Relaxed structures from a DFT study of O at the coincidence interface of Rh(111) with two sheets of graphene

They can include metastable forms and reference structures, such as a clean host or a free molecule. Learned potentials proposed many of the starting structures, and made any amorphous part.

A slab (C64ORh91), relaxed in r2SCAN+rVV10 with the first 45 atoms held:
156
Lattice="9.3746 2.3196 0 -6.6962 6.9589 0 0 0 32.23" pbc="T T F"
C -3.356 3.497 9.67
C 5.347 3.485 9.67
C 4 3.873 9.671
C 6.356 4.457 9.671
C 3.663 5.233 9.67
C 4.673 6.205 9.671
C 5.68 2.144 9.925
C 3.005 2.914 9.928
C 7.684 4.075 9.928
C -2.361 4.456 9.925
C 2.336 5.615 9.925
C 4.34 7.546 9.928
C 4.676 1.186 10.109
C 3.344 1.572 10.128
C 7.012 1.767 10.12
C -0.698 2.72 10.128
C 8.012 2.727 10.109
C 1.674 3.304 10.109
C -1.03 4.066 10.109
C 1.343 4.65 10.12
C -2.7 5.798 10.12
C -4.032 6.185 10.109
C 2.008 6.963 10.109
C 3.008 7.923 10.128
C 2.346 0.584 10.385
C 0.992 0.979 10.434
C 0.657 2.349 10.385
C 9.347 2.323 10.385
C -0.012 5.023 10.369
C -0.347 6.391 10.406
C -1.7 6.785 10.369
C 0.67 7.366 10.369
Rh 0.968 2.531 12.643
Rh 9.034 2.502 12.643
Rh -0.329 4.842 12.638
Rh -4.348 7.182 12.643
Rh -1.699 7.15 12.638
Rh 0.985 7.182 12.638
Rh -1.703 2.513 12.715
Rh 3.668 2.546 12.715
Rh 6.334 2.536 12.712
Rh -3.027 4.827 12.712
Rh 5.01 4.845 12.739
Rh 2.348 4.853 12.712
Rh 3.69 7.157 12.715
C 5.401 3.55 6.531
C -3.304 3.55 6.537
C 5.066 4.904 6.504
C 3.726 5.29 6.532
C 4.731 1.231 6.643
C -1.63 1.81 6.6
C 7.075 1.811 6.644
C 4.396 2.584 6.577
C 3.057 2.97 6.594
C -1.965 3.164 6.585
C 6.74 3.164 6.58
C -0.961 4.13 6.648
C 2.722 4.324 6.577
C 1.384 4.71 6.643
C -3.639 4.903 6.586
C -4.978 5.29 6.601
C -2.635 5.869 6.649
C 3.392 6.643 6.582
C 2.054 7.029 6.644
C 0.044 0.071 6.667
C 2.388 0.651 6.666
C -0.291 1.424 6.658
C 2.053 2.005 6.655
C 0.714 2.39 6.666
C 0.379 3.744 6.662
C -1.296 5.483 6.67
C 1.049 6.063 6.667
C -0.291 6.45 6.692
C -5.313 6.643 6.659
C -2.969 7.223 6.663
C -0.626 7.804 6.666
C 1.718 8.383 6.662
Rh 5.011 1.739 14.85
Rh -1.675 4.08 14.85
Rh 0.987 4.059 14.84
Rh -3.033 6.402 14.84
Rh -0.347 6.392 14.841
Rh 2.319 6.397 14.85
Rh 1.005 8.713 14.84
Rh -0.338 1.749 14.86
Rh 2.325 1.746 14.859
Rh 3.661 4.064 14.86
Rh 6.361 4.067 14.859
Rh -5.706 6.401 14.86
Rh 5.008 6.404 14.858
Rh 0.991 0.979 17.026
Rh 3.676 0.979 17.02
Rh -3.028 3.3 17.021
Rh -0.35 3.304 17.021
Rh 2.332 3.3 17.023
Rh 5.011 3.301 17.022
Rh 7.686 3.3 17.024
Rh -4.365 5.618 17.023
Rh -1.687 5.619 17.016
Rh 0.992 5.617 17.013
Rh 3.671 5.617 17.019
Rh -0.347 7.939 17.013
Rh 2.326 7.934 17.019
Rh -1.684 2.524 19.222
Rh 0.995 2.523 19.221
Rh 3.667 2.525 19.218
Rh 6.35 2.52 19.215
Rh 9.03 2.525 19.221
Rh -0.347 4.845 19.213
Rh 2.327 4.845 19.213
Rh 5.009 4.847 19.212
Rh -3.025 4.853 19.215
Rh -4.365 7.168 19.22
Rh -1.687 7.167 19.212
Rh 0.994 7.165 19.213
Rh 3.672 7.169 19.218
Rh -0.349 1.753 21.417
Rh 2.328 1.757 21.416
Rh 5.016 1.757 21.412
Rh -1.685 4.072 21.412
Rh 0.99 4.079 21.409
Rh 3.671 4.073 21.413
Rh 6.35 4.075 21.412
Rh -5.702 6.391 21.418
Rh -3.023 6.386 21.412
Rh -0.346 6.394 21.412
Rh 2.333 6.392 21.413
Rh 5.01 6.387 21.408
Rh 0.996 8.711 21.408
Rh 1.006 0.981 23.592
Rh 3.672 0.98 23.552
Rh -3.029 3.298 23.575
Rh -0.345 3.306 23.577
Rh 2.337 3.294 23.591
Rh 5.004 3.288 23.59
Rh 7.692 3.296 23.577
Rh -4.359 5.627 23.591
Rh -1.692 5.631 23.593
Rh 0.991 5.623 23.582
Rh 3.671 5.617 23.58
Rh -0.354 7.938 23.591
Rh 2.335 7.939 23.582
Rh -1.686 2.527 25.727
Rh 9.037 2.524 25.734
Rh 0.953 2.55 25.721
Rh 6.39 2.55 25.721
Rh -3.025 4.8 25.722
Rh 2.331 4.849 25.734
Rh 5.003 4.84 25.733
Rh -0.35 4.856 25.735
Rh 0.994 7.165 25.734
Rh 3.671 7.165 25.735
Rh 3.664 2.574 25.811
Rh -4.404 7.135 25.814
Rh -1.642 7.15 25.813
O 3.669 0.979 26.975

A slab (C64ORh91), relaxed in r2SCAN+rVV10 with the first 45 atoms held:
156
Lattice="9.3746 2.3196 0 -6.6962 6.9589 0 0 0 32.23" pbc="T T F"
C -3.356 3.497 9.67
C 5.347 3.485 9.67
C 4 3.873 9.671
C 6.356 4.457 9.671
C 3.663 5.233 9.67
C 4.673 6.205 9.671
C 5.68 2.144 9.925
C 3.005 2.914 9.928
C 7.684 4.075 9.928
C -2.361 4.456 9.925
C 2.336 5.615 9.925
C 4.34 7.546 9.928
C 4.676 1.186 10.109
C 3.344 1.572 10.128
C 7.012 1.767 10.12
C -0.698 2.72 10.128
C 8.012 2.727 10.109
C 1.674 3.304 10.109
C -1.03 4.066 10.109
C 1.343 4.65 10.12
C -2.7 5.798 10.12
C -4.032 6.185 10.109
C 2.008 6.963 10.109
C 3.008 7.923 10.128
C 2.346 0.584 10.385
C 0.992 0.979 10.434
C 0.657 2.349 10.385
C 9.347 2.323 10.385
C -0.012 5.023 10.369
C -0.347 6.391 10.406
C -1.7 6.785 10.369
C 0.67 7.366 10.369
Rh 0.968 2.531 12.643
Rh 9.034 2.502 12.643
Rh -0.329 4.842 12.638
Rh -4.348 7.182 12.643
Rh -1.699 7.15 12.638
Rh 0.985 7.182 12.638
Rh -1.703 2.513 12.715
Rh 3.668 2.546 12.715
Rh 6.334 2.536 12.712
Rh -3.027 4.827 12.712
Rh 5.01 4.845 12.739
Rh 2.348 4.853 12.712
Rh 3.69 7.157 12.715
C 5.372 3.372 6.54
C 5.037 4.726 6.5
C 3.697 5.113 6.527
C 6.042 5.693 6.528
C 4.367 2.407 6.593
C 3.028 2.793 6.609
C -1.994 2.987 6.586
C 6.71 2.986 6.594
C 7.715 3.953 6.61
C 2.693 4.147 6.585
C -3.668 4.727 6.572
C -2.665 5.692 6.646
C 3.362 6.466 6.571
C 2.024 6.852 6.645
C 4.367 7.433 6.588
C -0.321 1.247 6.673
C 2.024 1.827 6.672
C 0.684 2.213 6.683
C 0.349 3.567 6.676
C -0.991 3.952 6.654
C 1.355 4.533 6.652
C -1.325 5.306 6.675
C 1.019 5.886 6.674
C -0.32 6.272 6.704
C -5.342 6.465 6.658
C -2.999 7.046 6.67
C -4.338 7.432 6.675
C -0.655 7.626 6.683
C -1.995 8.013 6.659
C 1.688 8.206 6.67
C 0.349 8.593 6.66
C 2.693 9.172 6.675
Rh 5.012 1.738 14.85
Rh -1.675 4.081 14.849
Rh 0.986 4.061 14.841
Rh -3.032 6.402 14.841
Rh -0.347 6.392 14.842
Rh 2.318 6.397 14.849
Rh 1.005 8.712 14.841
Rh -0.339 1.75 14.86
Rh 2.326 1.747 14.859
Rh 3.661 4.064 14.859
Rh 6.361 4.068 14.859
Rh -5.705 6.4 14.86
Rh 5.007 6.403 14.859
Rh 0.993 0.979 17.021
Rh 3.674 0.977 17.024
Rh -3.027 3.3 17.019
Rh -0.348 3.303 17.024
Rh 2.333 3.3 17.022
Rh 5.011 3.3 17.02
Rh 7.686 3.3 17.022
Rh -4.365 5.617 17.022
Rh -1.687 5.619 17.016
Rh 0.992 5.619 17.016
Rh 3.67 5.617 17.02
Rh -0.348 7.939 17.015
Rh 2.327 7.936 17.024
Rh -1.686 2.528 19.22
Rh 0.993 2.529 19.22
Rh 3.672 2.526 19.22
Rh 6.352 2.522 19.213
Rh 9.026 2.526 19.219
Rh -3.023 4.85 19.213
Rh -0.348 4.846 19.216
Rh 2.328 4.846 19.213
Rh 5.01 4.846 19.21
Rh -4.363 7.164 19.22
Rh -1.685 7.166 19.216
Rh 0.993 7.164 19.217
Rh 3.67 7.165 19.22
Rh -0.348 1.741 21.399
Rh 2.323 1.762 21.4
Rh 5.007 1.754 21.419
Rh -1.683 4.069 21.419
Rh 0.991 4.073 21.42
Rh 3.671 4.074 21.411
Rh 6.35 4.072 21.411
Rh -5.69 6.398 21.4
Rh -3.023 6.396 21.42
Rh -0.346 6.393 21.412
Rh 2.336 6.397 21.42
Rh 5.013 6.393 21.411
Rh 0.996 8.71 21.42
Rh 0.994 0.981 23.574
Rh 3.682 0.97 23.602
Rh -3.021 3.302 23.578
Rh -0.341 3.315 23.602
Rh 2.335 3.296 23.581
Rh 5.012 3.297 23.579
Rh 7.693 3.304 23.581
Rh -4.368 5.62 23.58
Rh -1.681 5.621 23.58
Rh 0.992 5.623 23.58
Rh 3.67 5.622 23.579
Rh -0.347 7.936 23.578
Rh 2.319 7.936 23.601
Rh -1.675 2.543 25.73
Rh 0.993 2.534 25.728
Rh 3.68 2.511 25.731
Rh 9.024 2.525 25.728
Rh 6.352 2.586 25.728
Rh -3.075 4.821 25.728
Rh 2.38 4.817 25.728
Rh 5.01 4.848 25.73
Rh -4.36 7.165 25.727
Rh 3.652 7.169 25.731
Rh -0.339 4.816 25.823
Rh -1.717 7.175 25.82
Rh 1.017 7.191 25.823
O -0.344 6.394 27.017

A slab (C64ORh91), relaxed in r2SCAN+rVV10 with the first 45 atoms held:
156
Lattice="9.3746 2.3196 0 -6.6962 6.9589 0 0 0 32.23" pbc="T T F"
C -3.356 3.497 9.67
C 5.347 3.485 9.67
C 4 3.873 9.671
C 6.356 4.457 9.671
C 3.663 5.233 9.67
C 4.673 6.205 9.671
C 5.68 2.144 9.925
C 3.005 2.914 9.928
C 7.684 4.075 9.928
C -2.361 4.456 9.925
C 2.336 5.615 9.925
C 4.34 7.546 9.928
C 4.676 1.186 10.109
C 3.344 1.572 10.128
C 7.012 1.767 10.12
C -0.698 2.72 10.128
C 8.012 2.727 10.109
C 1.674 3.304 10.109
C -1.03 4.066 10.109
C 1.343 4.65 10.12
C -2.7 5.798 10.12
C -4.032 6.185 10.109
C 2.008 6.963 10.109
C 3.008 7.923 10.128
C 2.346 0.584 10.385
C 0.992 0.979 10.434
C 0.657 2.349 10.385
C 9.347 2.323 10.385
C -0.012 5.023 10.369
C -0.347 6.391 10.406
C -1.7 6.785 10.369
C 0.67 7.366 10.369
Rh 0.968 2.531 12.643
Rh 9.034 2.502 12.643
Rh -0.329 4.842 12.638
Rh -4.348 7.182 12.643
Rh -1.699 7.15 12.638
Rh 0.985 7.182 12.638
Rh -1.703 2.513 12.715
Rh 3.668 2.546 12.715
Rh 6.334 2.536 12.712
Rh -3.027 4.827 12.712
Rh 5.01 4.845 12.739
Rh 2.348 4.853 12.712
Rh 3.69 7.157 12.715
O 5.176 4.181 4.932
C 4.99 4.939 6.149
C 5.349 3.49 6.193
C 4.314 2.549 6.524
C 6.703 3.139 6.522
C -2.033 3.165 6.54
C -3.35 3.571 6.454
C 2.656 4.325 6.543
C 3.632 5.299 6.456
C -1.694 1.793 6.563
C 2.995 2.953 6.566
C 4.661 1.225 6.741
C -0.357 1.415 6.732
C 7.013 1.807 6.74
C 1.989 1.996 6.733
C 0.648 2.383 6.738
C 0.314 3.735 6.733
C -1.028 4.123 6.715
C 1.32 4.704 6.717
C -3.699 4.896 6.658
C -5.044 5.286 6.696
C 3.322 6.633 6.659
C -0.022 0.063 6.799
C 2.324 0.644 6.8
C -1.362 5.474 6.799
C -2.698 5.86 6.796
C 0.986 6.055 6.8
C -0.357 6.448 6.842
C -5.376 6.628 6.799
C 1.988 7.02 6.797
C -3.037 7.215 6.82
C -0.69 7.794 6.786
C 1.655 8.377 6.82
Rh 5.012 1.739 14.849
Rh -1.675 4.08 14.85
Rh 0.987 4.059 14.84
Rh -3.033 6.403 14.84
Rh -0.346 6.392 14.84
Rh 2.319 6.397 14.849
Rh 1.006 8.713 14.84
Rh -0.337 1.749 14.86
Rh 2.325 1.746 14.859
Rh 3.661 4.064 14.859
Rh 6.361 4.068 14.858
Rh -5.705 6.401 14.859
Rh 5.008 6.404 14.858
Rh 0.992 0.98 17.024
Rh 3.676 0.979 17.02
Rh -3.028 3.3 17.02
Rh -0.35 3.305 17.02
Rh 2.332 3.3 17.023
Rh 5.011 3.301 17.02
Rh 7.687 3.3 17.023
Rh -4.365 5.617 17.023
Rh -1.687 5.619 17.014
Rh 0.992 5.618 17.014
Rh 3.671 5.617 17.02
Rh -0.347 7.939 17.014
Rh 2.327 7.934 17.02
Rh -1.684 2.524 19.218
Rh 0.991 2.525 19.221
Rh 3.668 2.526 19.218
Rh 6.352 2.523 19.214
Rh 9.031 2.527 19.22
Rh -0.348 4.845 19.213
Rh 2.328 4.846 19.213
Rh 5.01 4.846 19.211
Rh -3.023 4.85 19.214
Rh -4.365 7.168 19.221
Rh -1.686 7.167 19.213
Rh 0.994 7.165 19.213
Rh 3.672 7.169 19.218
Rh -0.347 1.754 21.417
Rh 2.334 1.755 21.417
Rh 5.012 1.754 21.412
Rh -1.685 4.073 21.412
Rh 0.994 4.075 21.412
Rh 3.673 4.074 21.412
Rh 6.35 4.073 21.412
Rh -5.702 6.392 21.417
Rh -3.022 6.392 21.412
Rh -0.346 6.393 21.411
Rh 2.333 6.393 21.412
Rh 5.012 6.392 21.412
Rh 0.993 8.711 21.412
Rh 0.994 0.981 23.585
Rh 3.673 0.981 23.584
Rh -3.024 3.3 23.583
Rh -0.346 3.302 23.585
Rh 2.333 3.301 23.585
Rh 5.011 3.3 23.583
Rh 7.689 3.3 23.585
Rh -4.363 5.62 23.585
Rh -1.684 5.62 23.585
Rh 0.993 5.621 23.586
Rh 3.672 5.621 23.583
Rh -0.346 7.939 23.585
Rh 2.332 7.939 23.584
Rh -1.687 2.528 25.733
Rh 0.993 2.529 25.733
Rh 3.671 2.529 25.733
Rh 6.348 2.529 25.733
Rh 9.028 2.529 25.733
Rh -3.025 4.848 25.733
Rh -0.347 4.848 25.734
Rh 2.332 4.849 25.733
Rh 5.01 4.848 25.733
Rh -4.365 7.168 25.733
Rh -1.687 7.168 25.734
Rh 0.993 7.168 25.734
Rh 3.672 7.168 25.733

A slab (C64Rh91), relaxed in r2SCAN+rVV10 with the first 45 atoms held:
155
Lattice="9.3746 2.3196 0 -6.6962 6.9589 0 0 0 32.23" pbc="T T F"
C -3.356 3.497 9.67
C 5.347 3.485 9.67
C 4 3.873 9.671
C 6.356 4.457 9.671
C 3.663 5.233 9.67
C 4.673 6.205 9.671
C 5.68 2.144 9.925
C 3.005 2.914 9.928
C 7.684 4.075 9.928
C -2.361 4.456 9.925
C 2.336 5.615 9.925
C 4.34 7.546 9.928
C 4.676 1.186 10.109
C 3.344 1.572 10.128
C 7.012 1.767 10.12
C -0.698 2.72 10.128
C 8.012 2.727 10.109
C 1.674 3.304 10.109
C -1.03 4.066 10.109
C 1.343 4.65 10.12
C -2.7 5.798 10.12
C -4.032 6.185 10.109
C 2.008 6.963 10.109
C 3.008 7.923 10.128
C 2.346 0.584 10.385
C 0.992 0.979 10.434
C 0.657 2.349 10.385
C 9.347 2.323 10.385
C -0.012 5.023 10.369
C -0.347 6.391 10.406
C -1.7 6.785 10.369
C 0.67 7.366 10.369
Rh 0.968 2.531 12.643
Rh 9.034 2.502 12.643
Rh -0.329 4.842 12.638
Rh -4.348 7.182 12.643
Rh -1.699 7.15 12.638
Rh 0.985 7.182 12.638
Rh -1.703 2.513 12.715
Rh 3.668 2.546 12.715
Rh 6.334 2.536 12.712
Rh -3.027 4.827 12.712
Rh 5.01 4.845 12.739
Rh 2.348 4.853 12.712
Rh 3.69 7.157 12.715
C 5.375 3.404 6.539
C 5.041 4.758 6.501
C 3.701 5.145 6.528
C 6.046 5.725 6.532
C 4.371 2.438 6.59
C 3.032 2.825 6.607
C -1.99 3.019 6.59
C 6.714 3.018 6.594
C 7.719 3.985 6.612
C 2.697 4.178 6.583
C -3.664 4.759 6.578
C 3.366 6.498 6.575
C 2.028 6.884 6.649
C 4.371 7.465 6.594
C -0.317 1.279 6.675
C 2.028 1.859 6.671
C 0.688 2.245 6.684
C 0.353 3.599 6.677
C -0.987 3.984 6.657
C 1.359 4.565 6.653
C -1.321 5.338 6.679
C -2.661 5.724 6.651
C 1.024 5.918 6.676
C -0.316 6.304 6.706
C -5.338 6.497 6.663
C -2.995 7.078 6.672
C -4.334 7.464 6.677
C -0.651 7.658 6.684
C -1.991 8.045 6.659
C 1.692 8.238 6.674
C 0.353 8.625 6.661
C 2.697 9.204 6.679
Rh 5.012 1.739 14.85
Rh -1.675 4.08 14.85
Rh 0.987 4.06 14.84
Rh -3.033 6.403 14.84
Rh -0.346 6.392 14.841
Rh 2.319 6.397 14.85
Rh 1.006 8.713 14.84
Rh -0.337 1.749 14.86
Rh 2.325 1.746 14.86
Rh 3.661 4.064 14.859
Rh 6.362 4.068 14.859
Rh -5.705 6.401 14.86
Rh 5.008 6.404 14.859
Rh 0.992 0.98 17.025
Rh 3.677 0.979 17.02
Rh -3.028 3.3 17.02
Rh -0.35 3.305 17.021
Rh 2.332 3.3 17.024
Rh 5.011 3.301 17.021
Rh 7.687 3.3 17.023
Rh -4.365 5.617 17.023
Rh -1.687 5.619 17.014
Rh 0.992 5.618 17.014
Rh 3.671 5.617 17.02
Rh -0.347 7.939 17.014
Rh 2.327 7.934 17.02
Rh -1.684 2.524 19.218
Rh 0.991 2.525 19.221
Rh 3.668 2.526 19.219
Rh 6.352 2.523 19.214
Rh 9.031 2.527 19.221
Rh -0.348 4.845 19.213
Rh 2.328 4.846 19.214
Rh 5.01 4.846 19.211
Rh -3.023 4.85 19.214
Rh -4.365 7.168 19.221
Rh -1.686 7.167 19.213
Rh 0.994 7.165 19.213
Rh 3.672 7.169 19.218
Rh -0.347 1.754 21.417
Rh 2.334 1.755 21.417
Rh 5.012 1.754 21.412
Rh -1.685 4.073 21.412
Rh 0.994 4.075 21.413
Rh 3.673 4.074 21.413
Rh 6.35 4.073 21.412
Rh -5.702 6.392 21.418
Rh -3.022 6.392 21.413
Rh -0.345 6.393 21.411
Rh 2.333 6.393 21.413
Rh 5.012 6.392 21.413
Rh 0.993 8.712 21.413
Rh 0.994 0.981 23.585
Rh 3.673 0.981 23.585
Rh -3.024 3.3 23.583
Rh -0.346 3.302 23.585
Rh 2.333 3.301 23.585
Rh 5.011 3.3 23.583
Rh 7.689 3.3 23.586
Rh -4.363 5.62 23.585
Rh -1.684 5.62 23.586
Rh 0.993 5.621 23.586
Rh 3.672 5.621 23.583
Rh -0.346 7.939 23.586
Rh 2.332 7.939 23.585
Rh -1.686 2.528 25.734
Rh 0.993 2.529 25.734
Rh 3.671 2.529 25.734
Rh 6.348 2.529 25.734
Rh 9.028 2.529 25.734
Rh -3.025 4.847 25.734
Rh -0.347 4.848 25.735
Rh 2.332 4.849 25.733
Rh 5.01 4.848 25.733
Rh -4.365 7.168 25.734
Rh -1.687 7.168 25.735
Rh 0.993 7.168 25.735
Rh 3.672 7.168 25.734

A slab (C64ORh91), relaxed in r2SCAN+rVV10 with the first 45 atoms held:
156
Lattice="9.3746 2.3196 0 -6.6962 6.9589 0 0 0 32.23" pbc="T T F"
C -3.356 3.497 9.67
C 5.347 3.485 9.67
C 4 3.873 9.671
C 6.356 4.457 9.671
C 3.663 5.233 9.67
C 4.673 6.205 9.671
C 5.68 2.144 9.925
C 3.005 2.914 9.928
C 7.684 4.075 9.928
C -2.361 4.456 9.925
C 2.336 5.615 9.925
C 4.34 7.546 9.928
C 4.676 1.186 10.109
C 3.344 1.572 10.128
C 7.012 1.767 10.12
C -0.698 2.72 10.128
C 8.012 2.727 10.109
C 1.674 3.304 10.109
C -1.03 4.066 10.109
C 1.343 4.65 10.12
C -2.7 5.798 10.12
C -4.032 6.185 10.109
C 2.008 6.963 10.109
C 3.008 7.923 10.128
C 2.346 0.584 10.385
C 0.992 0.979 10.434
C 0.657 2.349 10.385
C 9.347 2.323 10.385
C -0.012 5.023 10.369
C -0.347 6.391 10.406
C -1.7 6.785 10.369
C 0.67 7.366 10.369
Rh 0.968 2.531 12.643
Rh 9.034 2.502 12.643
Rh -0.329 4.842 12.638
Rh -4.348 7.182 12.643
Rh -1.699 7.15 12.638
Rh 0.985 7.182 12.638
Rh -1.703 2.513 12.715
Rh 3.668 2.546 12.715
Rh 6.334 2.536 12.712
Rh -3.027 4.827 12.712
Rh 5.01 4.845 12.739
Rh 2.348 4.853 12.712
Rh 3.69 7.157 12.715
O 8.349 3.238 4.922
C 7.77 2.731 6.148
C -0.533 1.446 6.177
C 6.424 3.154 6.399
C 6.116 4.5 6.408
C 0.795 1.025 6.519
C -0.909 2.799 6.47
C -2.24 3.16 6.457
C 4.78 4.892 6.515
C 4.449 6.247 6.549
C -5.591 6.641 6.542
C 2.767 7.982 6.52
C 1.435 8.342 6.484
C 5.45 2.193 6.604
C 3.778 3.926 6.608
C -2.581 4.508 6.606
C -3.922 4.893 6.592
C 3.107 6.63 6.6
C 3.112 1.606 6.741
C 1.772 1.99 6.685
C 4.112 2.577 6.673
C 1.437 3.349 6.698
C 0.089 3.734 6.686
C 2.434 4.309 6.683
C -1.579 5.471 6.733
C 2.104 5.667 6.687
C -4.255 6.247 6.653
C -3.253 7.214 6.733
C 0.436 7.406 6.683
C -0.91 7.793 6.696
C -0.242 5.088 6.775
C 0.769 6.052 6.768
C -1.908 6.832 6.754
Rh 5.012 1.739 14.85
Rh 0.987 4.06 14.84
Rh -3.033 6.403 14.84
Rh -0.346 6.392 14.841
Rh 2.319 6.397 14.85
Rh 1.006 8.713 14.84
Rh -0.337 1.749 14.86
Rh 2.325 1.747 14.859
Rh -1.675 4.081 14.85
Rh 3.661 4.064 14.859
Rh 6.361 4.068 14.859
Rh -5.705 6.401 14.86
Rh 5.008 6.404 14.859
Rh 0.992 0.98 17.025
Rh 3.676 0.979 17.021
Rh -3.028 3.3 17.02
Rh -0.35 3.305 17.021
Rh 2.332 3.3 17.024
Rh 5.011 3.301 17.021
Rh 7.687 3.3 17.024
Rh -4.365 5.617 17.024
Rh -1.687 5.619 17.014
Rh 0.992 5.618 17.014
Rh 3.671 5.617 17.021
Rh -0.347 7.939 17.014
Rh 2.327 7.934 17.02
Rh -1.684 2.524 19.218
Rh 0.991 2.525 19.221
Rh 3.668 2.526 19.219
Rh 6.352 2.523 19.214
Rh 9.03 2.527 19.221
Rh -0.348 4.845 19.213
Rh 2.327 4.846 19.214
Rh 5.01 4.846 19.211
Rh -3.023 4.85 19.214
Rh -4.365 7.168 19.221
Rh -1.686 7.167 19.213
Rh 0.994 7.165 19.213
Rh 3.672 7.169 19.219
Rh -0.347 1.754 21.417
Rh 2.334 1.755 21.418
Rh 5.012 1.754 21.413
Rh -1.685 4.073 21.413
Rh 0.994 4.075 21.413
Rh 3.673 4.074 21.413
Rh 6.35 4.073 21.412
Rh -5.702 6.392 21.418
Rh -3.022 6.392 21.413
Rh -0.346 6.393 21.411
Rh 2.333 6.393 21.413
Rh 5.012 6.392 21.413
Rh 0.993 8.712 21.413
Rh 0.994 0.981 23.585
Rh 3.673 0.981 23.585
Rh -3.024 3.3 23.584
Rh -0.346 3.302 23.585
Rh 2.333 3.301 23.586
Rh 5.011 3.3 23.584
Rh 7.689 3.3 23.586
Rh -4.363 5.62 23.586
Rh -1.684 5.62 23.586
Rh 0.993 5.621 23.586
Rh 3.672 5.621 23.583
Rh -0.346 7.939 23.586
Rh 2.332 7.939 23.585
Rh -1.687 2.528 25.734
Rh 0.993 2.529 25.734
Rh 3.671 2.529 25.734
Rh 6.348 2.529 25.734
Rh 9.028 2.529 25.734
Rh -3.025 4.848 25.734
Rh -0.347 4.848 25.735
Rh 2.332 4.849 25.734
Rh 5.01 4.848 25.733
Rh -4.365 7.168 25.734
Rh -1.687 7.168 25.735
Rh 0.993 7.168 25.735
Rh 3.672 7.168 25.734

A slab (C64Rh91), relaxed in r2SCAN+rVV10 with the first 45 atoms held:
155
Lattice="9.3746 2.3196 0 -6.6962 6.9589 0 0 0 32.23" pbc="T T F"
C -3.356 3.497 9.67
C 5.347 3.485 9.67
C 4 3.873 9.671
C 6.356 4.457 9.671
C 3.663 5.233 9.67
C 4.673 6.205 9.671
C 5.68 2.144 9.925
C 3.005 2.914 9.928
C 7.684 4.075 9.928
C -2.361 4.456 9.925
C 2.336 5.615 9.925
C 4.34 7.546 9.928
C 4.676 1.186 10.109
C 3.344 1.572 10.128
C 7.012 1.767 10.12
C -0.698 2.72 10.128
C 8.012 2.727 10.109
C 1.674 3.304 10.109
C -1.03 4.066 10.109
C 1.343 4.65 10.12
C -2.7 5.798 10.12
C -4.032 6.185 10.109
C 2.008 6.963 10.109
C 3.008 7.923 10.128
C 2.346 0.584 10.385
C 0.992 0.979 10.434
C 0.657 2.349 10.385
C 9.347 2.323 10.385
C -0.012 5.023 10.369
C -0.347 6.391 10.406
C -1.7 6.785 10.369
C 0.67 7.366 10.369
Rh 0.968 2.531 12.643
Rh 9.034 2.502 12.643
Rh -0.329 4.842 12.638
Rh -4.348 7.182 12.643
Rh -1.699 7.15 12.638
Rh 0.985 7.182 12.638
Rh -1.703 2.513 12.715
Rh 3.668 2.546 12.715
Rh 6.334 2.536 12.712
Rh -3.027 4.827 12.712
Rh 5.01 4.845 12.739
Rh 2.348 4.853 12.712
Rh 3.69 7.157 12.715
C 3.975 3.916 6.532
C 6.32 4.496 6.533
C 4.98 4.883 6.5
C 4.645 6.237 6.536
C 5.649 2.177 6.606
C 4.31 2.563 6.586
C -2.051 3.143 6.59
C 6.654 3.143 6.586
C 2.636 4.303 6.588
C -2.386 4.497 6.611
C -3.725 4.884 6.593
C 2.301 5.657 6.609
C 3.306 6.623 6.591
C 0.962 1.017 6.721
C -0.378 1.404 6.691
C 3.306 1.598 6.663
C 1.967 1.984 6.69
C -0.713 2.757 6.664
C 7.992 2.757 6.662
C 1.632 3.337 6.662
C 0.293 3.723 6.684
C -0.042 5.077 6.688
C -1.382 5.463 6.679
C 0.963 6.043 6.677
C -4.06 6.236 6.667
C -5.399 6.622 6.694
C -1.717 6.816 6.689
C -3.055 7.203 6.685
C 0.627 7.396 6.687
C -0.712 7.783 6.676
C 2.971 7.976 6.666
C 1.632 8.363 6.684
Rh 5.012 1.739 14.85
Rh -1.675 4.08 14.85
Rh 0.987 4.059 14.84
Rh -3.033 6.403 14.84
Rh -0.346 6.392 14.841
Rh 2.319 6.397 14.85
Rh 1.006 8.713 14.84
Rh -0.337 1.749 14.86
Rh 2.325 1.747 14.859
Rh 3.661 4.064 14.859
Rh 6.361 4.068 14.859
Rh -5.705 6.401 14.859
Rh 5.008 6.404 14.859
Rh 0.992 0.979 17.024
Rh 3.676 0.979 17.02
Rh -3.028 3.3 17.02
Rh -0.35 3.305 17.02
Rh 2.332 3.3 17.024
Rh 5.011 3.3 17.021
Rh 7.687 3.3 17.023
Rh -4.365 5.617 17.023
Rh -1.687 5.619 17.014
Rh 0.992 5.618 17.014
Rh 3.671 5.617 17.02
Rh -0.347 7.939 17.014
Rh 2.327 7.934 17.02
Rh -1.684 2.524 19.218
Rh 0.991 2.524 19.221
Rh 3.668 2.526 19.218
Rh 6.352 2.523 19.214
Rh 9.03 2.527 19.221
Rh -0.348 4.845 19.213
Rh 2.327 4.846 19.214
Rh 5.01 4.846 19.211
Rh -3.024 4.85 19.214
Rh -4.365 7.168 19.221
Rh -1.686 7.167 19.213
Rh 0.994 7.165 19.213
Rh 3.672 7.169 19.218
Rh -0.347 1.754 21.417
Rh 2.334 1.755 21.417
Rh 5.012 1.754 21.412
Rh -1.685 4.073 21.412
Rh 0.994 4.075 21.413
Rh 3.673 4.074 21.413
Rh 6.349 4.073 21.412
Rh -5.702 6.392 21.417
Rh -3.022 6.392 21.413
Rh -0.345 6.393 21.411
Rh 2.333 6.393 21.413
Rh 5.012 6.392 21.412
Rh 0.993 8.711 21.413
Rh 0.993 0.981 23.585
Rh 3.673 0.98 23.585
Rh -3.024 3.3 23.583
Rh -0.346 3.301 23.585
Rh 2.332 3.301 23.585
Rh 5.011 3.3 23.583
Rh 7.689 3.3 23.585
Rh -4.363 5.62 23.585
Rh -1.684 5.62 23.586
Rh 0.993 5.621 23.586
Rh 3.672 5.62 23.583
Rh -0.346 7.939 23.586
Rh 2.332 7.939 23.585
Rh -1.687 2.528 25.734
Rh 0.993 2.529 25.734
Rh 3.67 2.529 25.734
Rh 6.348 2.529 25.734
Rh 9.028 2.529 25.734
Rh -3.025 4.847 25.734
Rh -0.347 4.848 25.734
Rh 2.332 4.849 25.733
Rh 5.01 4.848 25.733
Rh -4.365 7.167 25.734
Rh -1.687 7.168 25.735
Rh 0.993 7.168 25.734
Rh 3.671 7.168 25.734
